Relaxed structures from a DFT study of Ni-Si divacancy in Ni2Si (Pnma)

They can include metastable forms and reference structures, such as a clean host or a free molecule. Learned potentials proposed many of the starting structures, and made any amorphous part.

A periodic cell (Ni95Si47), relaxed in r2SCAN:
142
Lattice="9.8632 0 7.0088 9.8632 0 -7.0088 0 11.0927 -7.0088" pbc="T T T"
Ni 10.07 10.171 -12.588
Ni 9.031 8.332 -10.931
Ni 10.703 6.476 -10.099
Ni 5.741 10.178 -10.086
Ni 10.708 10.173 -10.094
Si 13.39 10.241 -9.773
Si 8.443 6.483 -9.711
Si 8.441 10.181 -9.692
Ni 7.183 8.328 -9.081
Ni 12.132 8.346 -9.083
Ni 4.715 8.306 -8.451
Ni 14.594 8.307 -8.475
Ni 9.649 4.613 -8.443
Ni 9.663 8.369 -8.438
Si 10.925 2.77 -7.812
Si 5.98 6.469 -7.82
Si 10.891 6.489 -7.819
Si 5.927 10.176 -7.802
Si 10.991 10.208 -7.801
Si 15.73 10.216 -7.776
Ni 8.18 2.773 -7.432
Ni 8.252 6.484 -7.428
Ni 13.163 6.49 -7.434
Ni 3.338 10.179 -7.414
Ni 8.19 10.184 -7.416
Ni 13.263 10.237 -7.448
Ni 18.043 10.17 -7.432
Ni 6.551 4.607 -6.603
Ni 11.48 4.635 -6.598
Ni 6.552 8.319 -6.593
Ni 11.513 8.336 -6.597
Ni 16.414 8.336 -6.603
Si 8.801 0.925 -6.193
Si 8.819 4.618 -6.208
Si 13.751 4.634 -6.21
Si 3.888 8.31 -6.21
Si 8.817 8.342 -6.201
Si 13.785 8.364 -6.236
Ni 10.07 2.773 -5.579
Ni 5.141 6.456 -5.582
Ni 10.072 6.487 -5.572
Ni 15.004 6.488 -5.582
Ni 10.08 10.19 -5.595
Ni 5.13 10.162 -5.53
Ni 15.003 10.197 -5.531
Ni 2.677 6.47 -4.955
Ni 12.54 6.474 -4.955
Ni 12.542 10.116 -4.991
Ni 7.611 2.747 -4.922
Ni 12.54 2.768 -4.946
Ni 7.608 6.455 -4.946
Ni 17.471 6.488 -4.946
Ni 2.677 10.175 -4.945
Ni 7.596 10.226 -4.914
Ni 17.474 10.197 -4.922
Si 6.25 0.925 -4.337
Si 11.301 0.925 -4.302
Si 6.344 4.597 -4.324
Si 11.299 4.623 -4.313
Si 16.242 4.631 -4.312
Si 1.436 8.32 -4.313
Si 6.379 8.313 -4.312
Si 11.283 8.322 -4.312
Si 16.207 8.346 -4.324
Ni 9.049 0.925 -3.91
Ni 4.084 4.619 -3.932
Ni 9.031 4.611 -3.922
Ni 13.954 4.612 -3.929
Ni 4.091 8.332 -3.929
Ni 9.014 8.33 -3.924
Ni 13.947 8.325 -3.932
Ni 5.741 2.765 -3.077
Ni 10.709 2.771 -3.085
Ni 15.663 2.819 -3.066
Ni 5.766 6.461 -3.097
Ni 10.703 6.468 -3.09
Ni 15.629 6.482 -3.097
Ni 5.8 10.124 -3.066
Ni 10.708 10.173 -3.09
Si 13.39 2.702 -2.764
Si 3.471 2.76 -2.721
Si 8.442 2.763 -2.683
Si 18.3 2.763 -2.696
Si 3.493 6.478 -2.71
Si 8.443 6.46 -2.702
Si 13.356 6.465 -2.71
Si 8.436 10.18 -2.696
Si 13.334 10.183 -2.721
Ni 7.168 0.925 -2.066
Ni 12.104 0.925 -2.063
Ni 17.041 0.925 -2.089
Ni 2.254 4.621 -2.067
Ni 7.183 4.616 -2.072
Ni 12.133 4.598 -2.074
Ni 17.063 4.652 -2.053
Ni 7.2 8.291 -2.052
Ni 12.117 8.323 -2.067
Ni 2.235 0.925 -2.033
Ni 14.566 0.925 -1.694
Ni 4.697 0.925 -1.469
Ni 14.594 4.636 -1.466
Ni 9.658 0.926 -1.396
Ni 4.715 4.638 -1.442
Ni 9.663 4.574 -1.429
Ni 9.649 8.331 -1.434
Si 10.991 2.736 -0.792
Si 15.73 2.728 -0.767
Si 5.927 2.768 -0.793
Si 5.98 6.474 -0.811
Si 10.891 6.454 -0.81
Si 10.926 10.173 -0.803
Ni 13.263 2.706 -0.439
Ni 3.338 2.764 -0.406
Ni 8.189 2.76 -0.407
Ni 8.251 6.459 -0.419
Ni 13.163 6.453 -0.425
Ni 1.667 0.925 0.447
Ni 16.42 0.925 0.417
Ni 6.552 4.625 0.416
Ni 11.513 4.607 0.411
Ni 11.48 8.309 0.411
Ni 6.494 0.925 0.461
Ni 11.648 0.925 0.455
Si 8.775 0.925 0.831
Si 8.817 4.601 0.808
Si 13.785 4.58 0.773
Si 8.819 8.326 0.801
Si 3.925 0.925 0.897
Ni 10.08 2.754 1.414
Ni 10.072 6.457 1.437
Ni 15.003 2.746 1.478
Ni 5.13 2.782 1.479
Ni 12.542 2.828 2.018
Ni 7.596 2.717 2.095
Si 11.387 0.925 2.685
Si 11.283 4.622 2.697
Si 6.12 0.925 2.753
Ni 13.848 0.925 3.01
Ni 9.113 0.925 3.089
Ni 9.014 4.614 3.084
Ni 10.708 2.77 3.919
Ni 9.638 0.925 5.608

A periodic cell (Ni95Si47), relaxed in r2SCAN:
142
Lattice="9.8632 0 7.0088 9.8632 0 -7.0088 0 11.0927 -7.0088" pbc="T T T"
Ni 10.067 10.189 -12.54
Ni 9.035 8.32 -10.937
Ni 10.714 6.481 -10.102
Ni 5.758 10.172 -10.098
Ni 10.672 10.178 -10.088
Si 8.444 6.478 -9.712
Si 8.408 10.181 -9.733
Si 13.41 10.188 -9.698
Ni 7.181 8.321 -9.085
Ni 12.124 8.34 -9.075
Ni 9.65 4.626 -8.463
Ni 4.71 8.322 -8.443
Ni 9.654 8.317 -8.447
Ni 14.599 8.375 -8.449
Si 10.811 2.74 -7.766
Si 5.96 6.453 -7.82
Si 10.905 6.47 -7.816
Si 5.967 10.17 -7.811
Si 10.923 10.177 -7.822
Si 15.835 10.279 -7.794
Ni 8.273 2.735 -7.417
Ni 8.232 6.461 -7.428
Ni 13.179 6.486 -7.43
Ni 3.264 10.167 -7.421
Ni 8.239 10.169 -7.44
Ni 13.199 10.206 -7.433
Ni 18.136 10.207 -7.418
Ni 6.564 4.59 -6.609
Ni 11.486 4.611 -6.598
Ni 6.553 8.313 -6.599
Ni 11.491 8.316 -6.59
Ni 16.427 8.352 -6.609
Si 8.835 4.588 -6.221
Si 13.752 4.621 -6.205
Si 3.889 8.321 -6.205
Si 8.829 8.316 -6.21
Si 13.765 8.343 -6.21
Ni 5.145 6.454 -5.579
Ni 10.072 6.454 -5.576
Ni 15.008 6.487 -5.579
Ni 5.141 10.162 -5.553
Ni 10.084 10.174 -5.582
Ni 15.024 10.212 -5.599
Ni 10.067 2.753 -5.532
Ni 7.608 2.836 -4.963
Ni 2.674 6.478 -4.952
Ni 12.537 6.464 -4.953
Ni 17.471 10.105 -4.963
Ni 7.616 10.153 -4.959
Ni 12.548 2.731 -4.913
Ni 7.611 6.46 -4.948
Ni 17.474 6.482 -4.948
Ni 2.685 10.211 -4.913
Ni 12.546 10.171 -4.943
Si 6.433 0.924 -4.31
Si 11.164 0.924 -4.338
Si 6.34 4.621 -4.32
Si 11.296 4.594 -4.319
Si 16.23 4.637 -4.317
Si 1.432 8.348 -4.319
Si 6.367 8.304 -4.317
Si 11.293 8.322 -4.309
Si 16.203 8.32 -4.32
Ni 8.91 0.924 -3.994
Ni 14.037 0.924 -3.893
Ni 4.08 4.617 -3.925
Ni 9.035 4.621 -3.928
Ni 13.956 4.618 -3.924
Ni 4.093 8.324 -3.924
Ni 9.025 8.321 -3.926
Ni 13.943 8.324 -3.925
Ni 5.758 2.77 -3.09
Ni 10.672 2.763 -3.079
Ni 15.669 2.79 -3.076
Ni 5.75 6.467 -3.09
Ni 10.714 6.461 -3.093
Ni 15.613 6.475 -3.09
Ni 5.806 10.152 -3.076
Ni 10.699 10.17 -3.077
Si 3.492 2.766 -2.692
Si 8.408 2.76 -2.724
Si 13.409 2.754 -2.69
Si 18.28 2.768 -2.684
Si 3.488 6.478 -2.702
Si 8.444 6.463 -2.703
Si 13.351 6.464 -2.702
Si 8.416 10.174 -2.684
Si 13.355 10.176 -2.692
Ni 2.243 0.924 -2.056
Ni 12.138 0.924 -2.105
Ni 2.249 4.624 -2.06
Ni 7.181 4.62 -2.076
Ni 12.124 4.601 -2.065
Ni 17.054 4.646 -2.077
Ni 7.191 8.296 -2.077
Ni 12.112 8.318 -2.06
Ni 7.161 0.924 -2.035
Ni 16.997 0.924 -1.997
Ni 9.646 0.925 -1.465
Ni 9.65 8.316 -1.454
Ni 4.698 0.924 -1.416
Ni 4.71 4.619 -1.435
Ni 9.654 4.625 -1.438
Ni 14.599 4.567 -1.44
Si 15.834 2.664 -0.786
Si 5.966 2.771 -0.803
Si 10.923 2.764 -0.813
Si 5.96 6.488 -0.811
Si 10.905 6.471 -0.807
Si 10.811 10.202 -0.758
Ni 13.2 2.736 -0.424
Ni 3.264 2.774 -0.412
Ni 8.239 2.773 -0.431
Ni 8.231 6.481 -0.42
Ni 13.179 6.455 -0.421
Ni 1.64 0.924 0.433
Ni 6.549 0.924 0.44
Ni 11.516 0.924 0.406
Ni 6.552 4.628 0.409
Ni 11.491 4.626 0.418
Ni 11.487 8.33 0.411
Ni 16.648 0.925 0.49
Si 3.891 0.924 0.82
Si 8.831 0.924 0.789
Si 13.771 0.925 0.816
Si 8.829 4.626 0.799
Si 13.765 4.599 0.799
Si 8.835 8.354 0.788
Ni 15.024 2.73 1.409
Ni 10.084 2.768 1.426
Ni 10.071 6.487 1.432
Ni 5.141 2.78 1.456
Ni 7.616 2.788 2.049
Ni 12.546 2.771 2.066
Si 6.417 0.924 2.736
Si 11.283 0.924 2.699
Si 11.293 4.619 2.7
Ni 8.999 0.924 3.081
Ni 13.987 0.924 3.094
Ni 9.025 4.62 3.083
Ni 10.699 2.772 3.931
Ni 9.636 0.924 5.518

A periodic cell (Ni95Si47), relaxed in r2SCAN:
142
Lattice="9.8632 0 7.0088 9.8632 0 -7.0088 0 11.0927 -7.0088" pbc="T T T"
Ni 10.07 10.169 -12.576
Ni 9.027 8.324 -10.933
Ni 10.693 6.47 -10.104
Ni 5.74 10.178 -10.088
Ni 10.71 10.171 -10.085
Si 8.429 6.473 -9.707
Si 8.437 10.174 -9.707
Si 13.372 10.178 -9.686
Ni 7.178 8.321 -9.085
Ni 12.117 8.316 -9.081
Ni 4.717 8.329 -8.45
Ni 14.583 8.316 -8.458
Ni 9.635 4.622 -8.446
Ni 9.655 8.346 -8.44
Si 10.894 2.773 -7.816
Si 5.94 6.465 -7.821
Si 10.891 6.479 -7.82
Si 5.96 10.179 -7.813
Si 10.967 10.196 -7.798
Si 15.748 10.199 -7.763
Ni 8.184 2.781 -7.427
Ni 8.219 6.474 -7.426
Ni 13.161 6.484 -7.427
Ni 3.31 10.175 -7.433
Ni 8.225 10.177 -7.429
Ni 13.225 10.221 -7.404
Ni 18.056 10.169 -7.429
Ni 6.537 4.615 -6.606
Ni 11.468 4.626 -6.601
Ni 6.548 8.317 -6.595
Ni 11.504 8.325 -6.591
Ni 16.419 8.328 -6.596
Si 8.805 0.927 -6.201
Si 8.815 4.618 -6.197
Si 13.747 4.625 -6.223
Si 3.906 8.331 -6.202
Si 8.815 8.327 -6.205
Si 13.774 8.349 -6.211
Ni 10.069 2.766 -5.567
Ni 5.146 6.465 -5.564
Ni 10.067 6.486 -5.574
Ni 15.005 6.477 -5.584
Ni 5.15 10.177 -5.563
Ni 10.08 10.171 -5.578
Ni 14.996 10.187 -5.526
Ni 2.677 6.474 -4.961
Ni 12.533 10.11 -4.969
Ni 7.615 2.759 -4.91
Ni 12.544 2.789 -4.941
Ni 7.61 6.452 -4.931
Ni 12.539 6.464 -4.939
Ni 17.468 6.484 -4.945
Ni 2.682 10.171 -4.94
Ni 7.613 10.189 -4.942
Ni 17.466 10.186 -4.929
Si 6.251 0.926 -4.336
Si 11.312 0.929 -4.299
Si 6.341 4.601 -4.322
Si 11.337 4.625 -4.305
Si 16.236 4.622 -4.307
Si 1.433 8.322 -4.31
Si 6.371 8.321 -4.307
Si 11.277 8.315 -4.306
Si 16.193 8.335 -4.32
Ni 9.054 0.919 -3.925
Ni 13.935 0.944 -3.918
Ni 4.078 4.622 -3.941
Ni 9.075 4.618 -3.917
Ni 13.958 4.62 -3.946
Ni 4.094 8.324 -3.92
Ni 9.01 8.329 -3.923
Ni 13.939 8.301 -3.913
Ni 5.734 2.769 -3.078
Ni 10.761 2.797 -3.079
Ni 15.615 2.785 -3.076
Ni 5.77 6.462 -3.09
Ni 10.733 6.451 -3.09
Ni 15.603 6.472 -3.092
Ni 5.787 10.165 -3.073
Ni 10.697 10.171 -3.085
Si 3.47 2.761 -2.732
Si 8.486 2.772 -2.694
Si 13.304 2.833 -2.673
Si 18.297 2.771 -2.697
Si 13.294 6.405 -2.692
Si 3.5 6.468 -2.705
Si 8.464 6.461 -2.696
Si 8.425 10.181 -2.699
Si 13.334 10.175 -2.724
Ni 7.185 0.935 -2.095
Ni 17.045 0.937 -2.064
Ni 2.246 4.62 -2.071
Ni 7.196 4.612 -2.081
Ni 17.036 4.627 -2.066
Ni 7.19 8.308 -2.06
Ni 12.115 8.305 -2.064
Ni 2.234 0.924 -2.042
Ni 12.121 0.938 -2.042
Ni 4.71 0.928 -1.464
Ni 14.587 0.916 -1.504
Ni 14.527 4.62 -1.5
Ni 9.67 0.928 -1.434
Ni 4.716 4.63 -1.448
Ni 9.704 4.599 -1.433
Ni 9.65 8.319 -1.434
Si 15.734 2.749 -0.763
Si 5.966 2.772 -0.809
Si 10.989 2.752 -0.797
Si 5.977 6.47 -0.812
Si 10.933 6.46 -0.82
Si 10.901 10.169 -0.804
Ni 13.239 2.689 -0.394
Ni 3.305 2.772 -0.429
Ni 8.233 2.771 -0.425
Ni 8.244 6.461 -0.423
Ni 13.192 6.474 -0.415
Ni 1.629 0.926 0.428
Ni 6.567 0.929 0.419
Ni 16.421 0.93 0.428
Ni 6.565 4.624 0.414
Ni 11.536 4.618 0.388
Ni 11.494 8.321 0.418
Ni 11.589 0.92 0.456
Si 3.903 0.931 0.802
Si 8.847 0.928 0.799
Si 8.834 4.615 0.794
Si 13.795 4.588 0.76
Si 8.824 8.324 0.8
Ni 5.15 2.781 1.431
Ni 10.091 2.777 1.422
Ni 10.08 6.463 1.426
Ni 15.005 2.755 1.488
Ni 12.536 2.822 2.021
Ni 7.617 2.761 2.067
Si 6.338 0.934 2.71
Si 11.377 0.922 2.69
Si 11.29 4.625 2.69
Ni 13.85 0.923 3.014
Ni 9.077 0.929 3.078
Ni 9.021 4.621 3.078
Ni 10.702 2.77 3.916
Ni 9.631 0.926 5.588

A periodic cell (Ni95Si47), relaxed in r2SCAN:
142
Lattice="9.8632 0 7.0088 9.8632 0 -7.0088 0 11.0927 -7.0088" pbc="T T T"
Ni 10.061 10.206 -12.599
Ni 9.041 8.326 -10.932
Ni 10.725 6.472 -10.101
Ni 5.766 10.175 -10.094
Ni 10.694 10.181 -10.105
Si 13.394 10.264 -9.781
Si 8.465 6.482 -9.712
Si 8.427 10.17 -9.695
Ni 7.185 8.317 -9.073
Ni 12.133 8.357 -9.081
Ni 14.596 8.319 -8.454
Ni 9.652 4.603 -8.435
Ni 4.721 8.304 -8.444
Ni 9.656 8.337 -8.445
Si 10.931 2.77 -7.815
Si 5.958 6.44 -7.799
Si 10.893 6.473 -7.817
Si 5.937 10.171 -7.797
Si 10.931 10.185 -7.824
Si 15.802 10.207 -7.802
Ni 8.094 2.776 -7.469
Ni 13.207 10.187 -7.461
Ni 8.238 6.475 -7.426
Ni 13.165 6.479 -7.433
Ni 3.331 10.177 -7.405
Ni 8.204 10.173 -7.411
Ni 18.075 10.177 -7.429
Ni 6.499 4.574 -6.611
Ni 11.497 4.623 -6.595
Ni 6.554 8.312 -6.592
Ni 11.496 8.325 -6.6
Ni 16.425 8.332 -6.595
Si 8.729 0.956 -6.213
Si 8.762 4.594 -6.226
Si 13.765 4.625 -6.204
Si 3.883 8.314 -6.203
Si 8.82 8.328 -6.198
Si 13.765 8.328 -6.214
Ni 10.058 2.767 -5.601
Ni 5.142 6.476 -5.559
Ni 10.066 6.455 -5.577
Ni 15.01 6.483 -5.57
Ni 10.078 10.182 -5.588
Ni 15.012 10.172 -5.562
Ni 5.128 10.159 -5.525
Ni 7.607 2.776 -4.961
Ni 2.681 6.478 -4.96
Ni 12.549 10.158 -4.971
Ni 12.543 2.759 -4.907
Ni 7.609 6.469 -4.94
Ni 12.542 6.461 -4.947
Ni 17.481 6.472 -4.938
Ni 2.671 10.187 -4.94
Ni 7.593 10.221 -4.911
Ni 17.471 10.162 -4.935
Si 6.356 0.928 -4.337
Si 11.252 0.934 -4.321
Si 6.348 4.618 -4.326
Si 11.28 4.61 -4.32
Si 16.266 4.614 -4.275
Si 1.438 8.326 -4.316
Si 6.375 8.318 -4.308
Si 11.3 8.316 -4.317
Si 16.22 8.32 -4.309
Ni 8.992 0.923 -3.919
Ni 4.073 4.623 -3.938
Ni 9.013 4.619 -3.931
Ni 13.984 4.607 -3.933
Ni 4.086 8.34 -3.921
Ni 9.032 8.325 -3.925
Ni 13.949 8.316 -3.921
Ni 5.78 2.769 -3.072
Ni 10.648 2.771 -3.096
Ni 5.761 6.47 -3.087
Ni 10.711 6.46 -3.092
Ni 15.632 6.473 -3.084
Ni 5.786 10.134 -3.07
Ni 10.726 10.169 -3.092
Ni 15.771 2.815 -2.969
Si 13.512 2.696 -2.77
Si 3.502 2.772 -2.706
Si 8.396 2.772 -2.693
Si 18.241 2.77 -2.681
Si 13.37 6.44 -2.697
Si 3.489 6.481 -2.71
Si 8.446 6.466 -2.7
Si 8.459 10.169 -2.7
Si 13.357 10.172 -2.698
Ni 2.248 0.934 -2.056
Ni 17.057 0.866 -2.07
Ni 12.103 0.96 -2.115
Ni 2.253 4.615 -2.066
Ni 7.179 4.633 -2.059
Ni 12.131 4.567 -2.095
Ni 7.203 8.3 -2.053
Ni 12.126 8.31 -2.064
Ni 7.168 0.916 -2.034
Ni 17.077 4.704 -2.025
Ni 14.568 0.919 -1.64
Ni 14.604 4.607 -1.498
Ni 4.701 0.923 -1.444
Ni 9.645 0.927 -1.412
Ni 4.713 4.63 -1.443
Ni 9.655 4.603 -1.433
Ni 9.661 8.328 -1.441
Si 5.922 2.77 -0.774
Si 10.943 2.765 -0.817
Si 5.974 6.473 -0.801
Si 10.907 6.453 -0.811
Si 10.921 10.182 -0.803
Ni 13.207 2.756 -0.485
Ni 3.34 2.764 -0.392
Ni 8.195 2.768 -0.41
Ni 8.247 6.466 -0.416
Ni 13.175 6.455 -0.42
Ni 1.685 0.933 0.439
Ni 11.564 0.922 0.414
Ni 16.336 0.993 0.365
Ni 6.538 4.618 0.433
Ni 11.55 4.612 0.408
Ni 11.475 8.318 0.41
Ni 6.486 0.927 0.475
Si 13.872 0.955 0.718
Si 13.854 4.581 0.738
Si 8.773 0.926 0.83
Si 8.807 4.608 0.813
Si 8.836 8.325 0.801
Si 3.932 0.929 0.915
Ni 10.089 2.765 1.406
Ni 10.083 6.452 1.429
Ni 5.135 2.772 1.53
Ni 15.009 2.773 1.502
Ni 12.551 2.777 2.028
Ni 7.611 2.73 2.077
Si 11.325 0.933 2.693
Si 11.303 4.612 2.688
Si 6.164 0.946 2.78
Ni 9.079 0.932 3.097
Ni 13.934 0.922 3.064
Ni 9.034 4.61 3.088
Ni 10.679 2.776 3.924
Ni 9.649 0.94 5.609

A periodic cell (Ni95Si47), relaxed in r2SCAN:
142
Lattice="9.8632 0 7.0088 9.8632 0 -7.0088 0 11.0927 -7.0088" pbc="T T T"
Ni 10.071 10.173 -12.589
Ni 9.029 8.326 -10.93
Ni 10.724 6.474 -10.089
Ni 5.772 10.176 -10.095
Ni 10.697 10.183 -10.106
Si 13.384 10.247 -9.786
Si 8.451 6.474 -9.71
Si 8.429 10.177 -9.695
Ni 7.177 8.313 -9.083
Ni 12.129 8.361 -9.079
Ni 9.636 4.615 -8.472
Ni 4.717 8.319 -8.455
Ni 14.593 8.294 -8.456
Ni 9.649 8.335 -8.441
Si 10.891 2.783 -7.782
Si 5.976 6.465 -7.819
Si 10.866 6.469 -7.791
Si 5.934 10.178 -7.806
Si 10.924 10.173 -7.816
Si 15.798 10.174 -7.822
Ni 13.214 10.175 -7.457
Ni 8.216 2.776 -7.428
Ni 8.242 6.469 -7.425
Ni 13.133 6.47 -7.442
Ni 3.335 10.189 -7.404
Ni 8.192 10.172 -7.415
Ni 18.065 10.173 -7.43
Ni 6.606 4.619 -6.589
Ni 6.542 8.32 -6.591
Ni 11.5 8.328 -6.592
Ni 16.423 8.318 -6.598
Ni 11.37 4.635 -6.525
Si 8.796 0.921 -6.198
Si 8.907 4.621 -6.194
Si 13.631 4.629 -6.176
Si 3.893 8.314 -6.208
Si 8.803 8.332 -6.201
Si 13.759 8.302 -6.206
Ni 15.01 6.442 -5.597
Ni 5.151 6.46 -5.577
Ni 10.07 10.171 -5.577
Ni 15.009 10.163 -5.569
Ni 10.066 2.713 -5.548
Ni 10.068 6.536 -5.542
Ni 5.121 10.18 -5.533
Ni 12.526 2.795 -4.985
Ni 2.684 6.473 -4.955
Ni 12.536 6.45 -4.993
Ni 12.545 10.15 -4.958
Ni 7.621 2.784 -4.925
Ni 7.621 6.454 -4.928
Ni 17.474 6.478 -4.946
Ni 2.672 10.193 -4.943
Ni 7.588 10.208 -4.916
Ni 17.473 10.173 -4.937
Si 6.364 0.934 -4.309
Si 11.304 0.957 -4.291
Si 6.357 4.621 -4.313
Si 16.222 4.626 -4.315
Si 1.437 8.324 -4.311
Si 6.373 8.305 -4.309
Si 11.311 8.288 -4.297
Si 16.213 8.315 -4.314
Ni 9.157 4.616 -3.961
Ni 9.031 0.931 -3.913
Ni 4.085 4.62 -3.923
Ni 13.959 4.607 -3.936
Ni 4.087 8.337 -3.926
Ni 9.036 8.32 -3.923
Ni 13.947 8.312 -3.919
Ni 5.755 2.78 -3.084
Ni 10.767 2.817 -3.112
Ni 15.595 2.8 -3.083
Ni 10.781 6.404 -3.114
Ni 5.748 6.461 -3.088
Ni 15.587 6.473 -3.09
Ni 5.783 10.131 -3.078
Ni 10.714 10.155 -3.089
Si 13.304 2.728 -2.808
Si 13.278 6.428 -2.755
Si 3.485 2.775 -2.696
Si 8.507 2.8 -2.705
Si 18.307 2.769 -2.697
Si 8.525 6.436 -2.718
Si 3.48 6.477 -2.709
Si 8.438 10.166 -2.696
Si 13.362 10.169 -2.694
Ni 12.095 0.916 -2.059
Ni 17.029 0.929 -2.111
Ni 7.184 0.954 -2.053
Ni 7.202 4.624 -2.085
Ni 17.045 4.64 -2.077
Ni 7.21 8.269 -2.068
Ni 12.122 8.319 -2.052
Ni 2.251 0.916 -2.047
Ni 2.248 4.622 -2.032
Ni 12.138 4.586 -2.011
Ni 14.55 0.927 -1.61
Ni 9.661 4.604 -1.457
Ni 14.594 4.636 -1.455
Ni 4.708 0.938 -1.438
Ni 9.645 0.915 -1.404
Ni 4.716 4.629 -1.411
Ni 9.659 8.334 -1.433
Si 5.959 2.781 -0.801
Si 10.927 2.765 -0.824
Si 15.811 2.774 -0.818
Si 5.996 6.46 -0.812
Si 10.904 6.458 -0.832
Si 10.924 10.174 -0.801
Ni 13.22 2.754 -0.457
Ni 3.299 2.772 -0.408
Ni 8.223 2.766 -0.415
Ni 8.263 6.467 -0.428
Ni 13.178 6.468 -0.437
Ni 1.66 0.925 0.445
Ni 11.521 0.923 0.426
Ni 16.393 0.928 0.397
Ni 6.601 4.62 0.416
Ni 11.488 4.613 0.421
Ni 11.486 8.31 0.413
Ni 6.507 0.931 0.451
Si 8.784 0.921 0.828
Si 13.799 0.924 0.776
Si 8.851 4.611 0.799
Si 13.76 4.616 0.785
Si 8.83 8.323 0.8
Si 3.902 0.953 0.924
Ni 5.132 2.807 1.445
Ni 10.074 2.756 1.436
Ni 15.02 2.78 1.435
Ni 10.079 6.47 1.442
Ni 12.552 2.777 2.044
Ni 7.588 2.725 2.092
Si 6.133 0.93 2.727
Si 11.324 0.921 2.707
Si 11.305 4.62 2.708
Ni 9.072 0.921 3.096
Ni 13.946 0.922 3.08
Ni 9.024 4.615 3.076
Ni 10.722 2.775 3.931
Ni 9.648 0.926 5.595

A periodic cell (Ni95Si47), relaxed in r2SCAN:
142
Lattice="9.8632 0 7.0088 9.8632 0 -7.0088 0 11.0927 -7.0088" pbc="T T T"
Ni 10.08 10.178 -12.592
Ni 9.023 8.328 -10.931
Ni 10.703 6.476 -10.098
Ni 5.778 10.167 -10.076
Ni 10.692 10.185 -10.099
Si 13.362 10.265 -9.82
Si 8.44 6.472 -9.711
Si 8.426 10.179 -9.695
Ni 7.184 8.312 -9.073
Ni 12.129 8.358 -9.083
Ni 4.719 8.311 -8.461
Ni 14.591 8.298 -8.458
Ni 9.662 4.592 -8.446
Ni 9.648 8.342 -8.441
Si 10.965 2.744 -7.798
Si 5.982 6.471 -7.821
Si 10.89 6.476 -7.819
Si 10.925 10.177 -7.815
Si 15.805 10.178 -7.815
Si 5.865 10.203 -7.749
Ni 13.215 10.184 -7.472
Ni 8.213 2.763 -7.43
Ni 8.254 6.47 -7.428
Ni 13.161 6.465 -7.433
Ni 3.356 10.211 -7.399
Ni 8.169 10.172 -7.418
Ni 18.077 10.179 -7.43
Ni 6.56 4.621 -6.593
Ni 11.487 4.625 -6.598
Ni 6.555 8.323 -6.601
Ni 11.501 8.326 -6.6
Ni 16.424 8.321 -6.593
Si 8.825 0.925 -6.2
Si 8.832 4.614 -6.209
Si 13.76 4.598 -6.219
Si 3.896 8.344 -6.219
Si 8.812 8.335 -6.2
Si 13.769 8.324 -6.22
Ni 10.079 2.765 -5.583
Ni 5.141 6.482 -5.582
Ni 10.073 6.478 -5.57
Ni 15.005 6.46 -5.582
Ni 10.068 10.174 -5.579
Ni 15.015 10.171 -5.565
Ni 5.127 10.165 -5.503
Ni 12.524 2.815 -4.962
Ni 2.677 6.477 -4.955
Ni 12.54 6.466 -4.955
Ni 2.66 10.128 -4.962
Ni 12.548 10.157 -4.967
Ni 7.616 2.763 -4.936
Ni 7.608 6.473 -4.945
Ni 17.471 6.469 -4.945
Ni 7.592 10.232 -4.905
Ni 17.479 10.179 -4.936
Si 6.355 0.925 -4.294
Si 11.36 0.925 -4.319
Si 6.36 4.62 -4.309
Si 11.287 4.62 -4.308
Si 16.222 4.607 -4.325
Si 1.424 8.323 -4.308
Si 6.358 8.335 -4.325
Si 11.295 8.319 -4.315
Si 16.223 8.322 -4.308
Ni 9.056 0.925 -3.921
Ni 4.089 4.621 -3.927
Ni 9.023 4.614 -3.922
Ni 13.946 4.607 -3.929
Ni 4.082 8.335 -3.929
Ni 9.023 8.331 -3.924
Ni 13.952 8.321 -3.927
Ni 5.779 2.775 -3.067
Ni 10.692 2.758 -3.091
Ni 15.621 2.802 -3.068
Ni 5.766 6.479 -3.097
Ni 10.703 6.466 -3.089
Ni 15.629 6.463 -3.097
Ni 5.757 10.14 -3.068
Ni 10.72 10.163 -3.083
Si 13.363 2.678 -2.811
Si 3.5 2.771 -2.683
Si 8.426 2.763 -2.686
Si 18.308 2.76 -2.698
Si 3.493 6.485 -2.709
Si 8.44 6.47 -2.703
Si 13.357 6.457 -2.709
Si 8.445 10.181 -2.698
Si 13.363 10.171 -2.683
Ni 12.088 0.925 -2.054
Ni 17.033 0.924 -2.119
Ni 2.257 4.632 -2.069
Ni 7.184 4.63 -2.064
Ni 12.129 4.585 -2.074
Ni 17.061 4.632 -2.062
Ni 7.198 8.31 -2.062
Ni 12.12 8.31 -2.069
Ni 2.248 0.925 -2.038
Ni 7.173 0.924 -2.031
Ni 14.556 0.925 -1.599
Ni 4.703 0.924 -1.493
Ni 4.719 4.631 -1.452
Ni 9.63 0.925 -1.397
Ni 9.648 4.601 -1.432
Ni 14.591 4.644 -1.449
Ni 9.662 8.35 -1.437
Si 10.925 2.765 -0.806
Si 15.805 2.764 -0.806
Si 5.982 6.47 -0.812
Si 10.89 6.466 -0.81
Si 10.964 10.198 -0.789
Si 5.865 2.739 -0.74
Ni 13.215 2.758 -0.463
Ni 3.357 2.732 -0.39
Ni 8.169 2.77 -0.409
Ni 8.254 6.472 -0.419
Ni 13.161 6.476 -0.424
Ni 11.518 0.925 0.429
Ni 16.41 0.925 0.408
Ni 6.555 4.619 0.408
Ni 11.501 4.616 0.409
Ni 11.486 8.317 0.411
Ni 1.749 0.925 0.463
Ni 6.508 0.924 0.478
Si 8.767 0.925 0.827
Si 13.796 0.925 0.774
Si 8.812 4.607 0.808
Si 13.769 4.618 0.789
Si 8.832 8.328 0.8
Ni 10.068 2.768 1.429
Ni 15.015 2.771 1.444
Ni 10.073 6.464 1.439
Ni 5.127 2.776 1.505
Ni 12.548 2.785 2.042
Ni 7.592 2.71 2.103
Si 6.03 0.924 2.717
Si 11.341 0.925 2.709
Si 11.295 4.623 2.693
Ni 9.099 0.925 3.09
Ni 13.937 0.925 3.075
Ni 9.023 4.611 3.085
Ni 10.72 2.779 3.926
Ni 9.658 0.925 5.588
